Relaxed structures: Ba0.5Ca0.5Zr0.75Sn0.25O3/SrHf0.25Ti0.75O3 on LaScO3(001)

Each layer is strained to the substrate's lattice, and an alloy is one ordered cell. In a superlattice, the layers' middles were held while the interfaces relaxed.

Bulk Ba0.5Ca0.5Zr0.75Sn0.25O3, strained in its (001) plane, started from a⁻a⁻c⁻ tilts (Ba0.5Ca0.5Zr0.75Sn0.25O3), relaxed in r2SCAN:
{"group": "P-1", "cell": {"a": 5.733, "b": 5.733, "c": 8.306, "alpha": 90.05, "beta": 90.06, "gamma": 90.0}, "sites": [["Ba", "2i", 0.4895, 0.9874, 0.7481], ["Ca", "2i", 0.0136, 0.516, 0.2551], ["O", "2i", 0.0327, 0.9353, 0.2503], ["O", "2i", 0.1991, 0.6989, 0.9499], ["O", "2i", 0.2105, 0.7063, 0.5468], ["O", "2i", 0.2819, 0.2211, 0.5011], ["O", "2i", 0.2949, 0.2052, 0.9986], ["O", "2i", 0.433, 0.53, 0.2516], ["Sn", "1h", 0.5, 0.5, 0.5], ["Zr", "1a", 0, 0, 0], ["Zr", "1b", 0, 0, 0.5], ["Zr", "1e", 0.5, 0.5, 0]]}

Bulk SrHf0.25Ti0.75O3, strained in its (001) plane, started from a⁻a⁻c⁺ tilts (SrHf0.25Ti0.75O3), relaxed in r2SCAN:
{"group": "P-1", "cell": {"a": 5.733, "b": 5.733, "c": 7.789, "alpha": 90.0, "beta": 90.01, "gamma": 90.0}, "sites": [["Hf", "1a", 0, 0, 0], ["O", "2i", 0.047, 0.9998, 0.741], ["O", "2i", 0.2502, 0.7495, 0.4783], ["O", "2i", 0.2503, 0.2504, 0.4785], ["O", "2i", 0.256, 0.7429, 0.0237], ["O", "2i", 0.2573, 0.2558, 0.0236], ["O", "2i", 0.4571, 0.5, 0.7478], ["Sr", "2i", 0.001, 0.4998, 0.2565], ["Sr", "2i", 0.4998, 0.9998, 0.2565], ["Ti", "1b", 0, 0, 0.5], ["Ti", "1e", 0.5, 0.5, 0], ["Ti", "1h", 0.5, 0.5, 0.5]]}

Bulk SrHf0.25Ti0.75O3, strained in its (001) plane, started from a⁻a⁻c⁻ tilts (SrHf0.25Ti0.75O3), relaxed in r2SCAN:
{"group": "P-1", "cell": {"a": 5.733, "b": 5.733, "c": 7.789, "alpha": 90.02, "beta": 90.04, "gamma": 90.0}, "sites": [["Hf", "1a", 0, 0, 0], ["O", "2i", 0.0158, 0.0446, 0.741], ["O", "2i", 0.2502, 0.7496, 0.5137], ["O", "2i", 0.2507, 0.2502, 0.4731], ["O", "2i", 0.2561, 0.2569, 0.0292], ["O", "2i", 0.2568, 0.7437, 0.9848], ["O", "2i", 0.4861, 0.4596, 0.7478], ["Sr", "2i", 0.0016, 0.4997, 0.7435], ["Sr", "2i", 0.4981, 0.9994, 0.7435], ["Ti", "1b", 0, 0, 0.5], ["Ti", "1e", 0.5, 0.5, 0], ["Ti", "1h", 0.5, 0.5, 0.5]]}

A superlattice of the two layers (5 Ba, 6 Ca, 3 Hf, 72 O, 3 Sn, 13 Sr, 10 Ti and 8 Zr atoms), relaxed in r2SCAN:
120
Lattice="5.733 0 0 0 5.733 0 -0.0188 0.0216 48.1551" pbc="T T T"
Ti 2.875 2.842 0.027
Zr 0.024 5.721 0.042
O 4.164 1.364 0.059
O 4.478 4.064 0.346
Ca 0.061 2.743 2.035
O 2.506 2.752 2.018
Ba 2.913 5.666 2.019
O 0.189 0.326 2.084
O 4.549 4.029 3.742
O 4.095 1.248 4.094
Sn 2.869 2.873 4.112
O 1.642 4.49 4.148
Zr 5.728 5.723 4.148
O 1.197 1.699 4.498
Ba 2.798 0.085 6.199
O 3.247 3.031 6.199
Ca 5.651 2.962 6.167
O 5.54 5.371 6.219
O 1.133 1.734 7.89
Zr 5.724 0.008 8.306
O 4.034 1.185 8.318
Zr 2.858 2.875 8.306
O 1.681 4.565 8.294
O 4.582 4.015 8.722
O 0.177 0.381 10.385
O 2.471 2.706 10.396
Ca 0.066 2.785 10.425
Ba 2.916 5.671 10.398
O 4.513 4.061 12.07
O 4.104 1.28 12.449
Zr 5.72 0.012 12.459
Sn 2.853 2.879 12.459
O 1.603 4.478 12.469
O 1.193 1.697 12.848
Ba 2.791 0.087 14.52
Ca 5.64 2.973 14.493
O 3.235 3.052 14.522
O 5.529 5.377 14.533
O 1.112 1.748 16.208
Zr 5.711 0.007 16.617
Zr 2.836 2.883 16.623
O 1.671 4.577 16.589
O 4.023 1.199 16.666
O 4.564 4.024 17.018
O 0.191 0.361 18.697
Ca 0.03 2.763 18.69
O 2.43 2.764 18.728
Ba 2.903 5.659 18.74
O 4.562 4.023 20.354
O 4.052 1.232 20.747
Zr 5.723 0.031 20.781
Sn 2.87 2.89 20.802
O 1.665 4.533 20.983
O 1.205 1.696 21.194
Ca 0.022 3.057 22.84
O 5.354 5.446 22.786
Sr 2.831 0.173 22.859
O 3.287 2.969 22.854
O 1.247 1.654 24.45
O 1.567 4.415 24.617
Hf 5.712 0.052 24.766
Ti 2.901 2.941 24.772
O 4.067 1.331 24.942
O 4.357 4.153 25.084
O 2.574 2.883 26.737
O 0.269 0.152 26.794
Sr 0.005 2.787 26.776
Sr 2.849 5.643 26.786
O 4.244 1.496 28.515
O 4.327 4.355 28.484
Ti 2.848 2.706 28.676
Ti 5.716 5.577 28.67
O 1.378 4.353 28.83
O 1.467 1.491 28.884
O 5.444 0.079 30.551
Sr 5.711 2.808 30.594
O 3.101 2.946 30.616
Sr 2.85 5.665 30.597
O 1.445 1.496 32.393
O 1.453 4.289 32.393
Hf 5.711 0.022 32.577
Ti 2.844 2.889 32.577
O 4.236 1.489 32.761
O 4.243 4.281 32.762
O 2.599 2.889 34.542
O 0.247 0.024 34.595
Sr 2.846 0.021 34.575
Sr 5.705 2.887 34.576
O 4.277 1.458 36.304
O 4.277 4.319 36.303
Ti 5.712 0.022 36.472
Ti 2.845 2.889 36.472
O 1.413 1.458 36.64
O 1.414 4.319 36.64
O 5.443 0.021 38.349
Sr 2.844 0.023 38.369
Sr -0.015 2.89 38.368
O 3.091 2.889 38.402
O 1.547 1.389 40.192
O 1.351 4.185 40.203
Hf 5.714 0.064 40.377
Ti 2.844 2.934 40.379
O 4.346 1.596 40.554
O 4.134 4.388 40.556
O 2.597 2.817 42.337
Sr 2.845 0.175 42.357
Sr 5.711 3.018 42.363
O 0.235 5.704 42.403
O 4.204 4.315 44.066
O 4.328 1.448 44.156
Ti -0.016 0.209 44.287
Ti 2.841 3.091 44.275
O 1.429 4.277 44.417
O 1.382 1.417 44.478
Sr 2.86 0.135 46.167
O 3.093 2.949 46.225
Sr 5.704 2.981 46.208
O 5.448 5.599 46.157
O 1.369 1.607 47.931
O 1.619 4.413 48.05
